Relaxed structures: Cs2Cu2ZrTe4

The Cu and Zr atoms of Cs2Cu2ZrTe4 were arranged in different patterns on the sites that they share. All patterns used one cell of 18 atoms with 6 of these sites, and the atoms and the lattice relaxed.

Cs2Cu2ZrTe4 (P2), C222 order with 100% unlike pairs, relaxed in r2SCAN (VASP):
{"group": "P2", "cell": {"a": 6.297, "b": 6.297, "c": 8.384, "beta": 112.04}, "sites": [["Cs", "1b", 0, 0.2499, 0.5], ["Cs", "1d", 0.5, 0.7501, 0.5], ["Cu", "1a", 0, 0.0001, 0], ["Cu", "1c", 0.5, 0.5, 0], ["Te", "2e", 0.1467, 0.7427, 0.8084], ["Te", "2e", 0.3383, 0.2573, 0.1917], ["Zr", "1c", 0.5, 0, 0]]}

Cs2Cu2ZrTe4 (started in P2), C222 order with 100% unlike pairs, relaxed in PBEsol (VASP) (doubtful: it relaxed to a cell whose proportions differ from the given one's by over 8%):
{"group": "C222", "cell": {"a": 6.187, "b": 15.186, "c": 6.186}, "sites": [["Cs", "4k", 0.25, 0.25, 0.2474], ["Cu", "2a", 0, 0, 0], ["Cu", "2c", 0, 0.5, 0.5], ["Te", "8l", 0.239, 0.0974, 0.739], ["Zr", "2b", 0, 0.5, 0]]}

Cs2Cu2ZrTe4 (P2), C222 order with 50% unlike pairs, relaxed in r2SCAN (VASP):
{"group": "P2", "cell": {"a": 6.258, "b": 6.325, "c": 8.47, "beta": 111.66}, "sites": [["Cs", "1b", 0, 0.247, 0.5], ["Cs", "1d", 0.5, 0.753, 0.5], ["Cu", "1a", 0, 0.0002, 0], ["Cu", "1c", 0.5, 0.9999, 0], ["Te", "2e", 0.151, 0.761, 0.8042], ["Te", "2e", 0.3468, 0.2389, 0.1959], ["Zr", "1c", 0.5, 0.5, 0]]}

Cs2Cu2ZrTe4 (P2), C222 order with 50% unlike pairs, relaxed in PBEsol (VASP) (doubtful: it relaxed to a cell whose proportions differ from the given one's by over 8%):
{"group": "P2", "cell": {"a": 6.159, "b": 6.227, "c": 8.286, "beta": 111.81}, "sites": [["Cs", "1b", 0, 0.2467, 0.5], ["Cs", "1d", 0.5, 0.7532, 0.5], ["Cu", "1a", 0, 0.0001, 0], ["Cu", "1c", 0.5, 0, 0], ["Te", "2e", 0.1462, 0.7615, 0.8], ["Te", "2e", 0.3462, 0.2384, 0.2001], ["Zr", "1c", 0.5, 0.5, 0]]}

Cs2Cu2ZrTe4 (C2), relaxed in PBEsol (VASP) (doubtful: it relaxed to a cell whose proportions differ from the given one's by over 8%):
{"group": "C2", "cell": {"a": 12.401, "b": 12.333, "c": 8.305, "beta": 112.12}, "sites": [["Cs", "2b", 0, 0.1358, 0.5], ["Cs", "2b", 0, 0.616, 0.5], ["Cs", "4c", 0.2392, 0.3732, 0.4999], ["Cu", "2a", 0, 0.2635, 0], ["Cu", "2a", 0, 0.4836, 0], ["Cu", "4c", 0.2483, 0.7555, 0.0244], ["Te", "4c", 0.0785, 0.3756, 0.7996], ["Te", "4c", 0.0798, 0.8734, 0.8001], ["Te", "4c", 0.1784, 0.1395, 0.1949], ["Te", "4c", 0.1797, 0.6093, 0.1931], ["Zr", "2a", 0, 0.013, 0], ["Zr", "2a", 0, 0.7352, 0]]}

Cs2Cu2ZrTe4 (P1), relaxed in PBEsol (VASP):
18
Lattice="8.0161 -0.2306 0.1341 2.3388 -5.718 -6.1671 -2.5374 6.2016 -6.6888" pbc="T T T"
Cu 0.329 0.025 -12.266
Cs 4.176 0.598 -11.354
Cu -0.877 2.961 -9.155
Cs 2.794 3.4 -8.329
Te 2.005 -0.507 -8.015
Te 5.674 0.944 -7.886
Cs 4.837 -3.079 -7.666
Cu -1.317 3.231 -6.57
Cu 1.067 -2.506 -6.533
Zr 7.781 0.116 -6.427
Te 0.773 2.521 -5.118
Te 4.535 3.671 -4.937
Te 2.604 -3.787 -4.758
Te 7.214 -1.885 -4.777
Cs 3.626 -0.202 -4.592
Zr 6.615 2.982 -3.361
Te 6.087 0.952 -1.739
Te 1.981 -0.969 -1.41
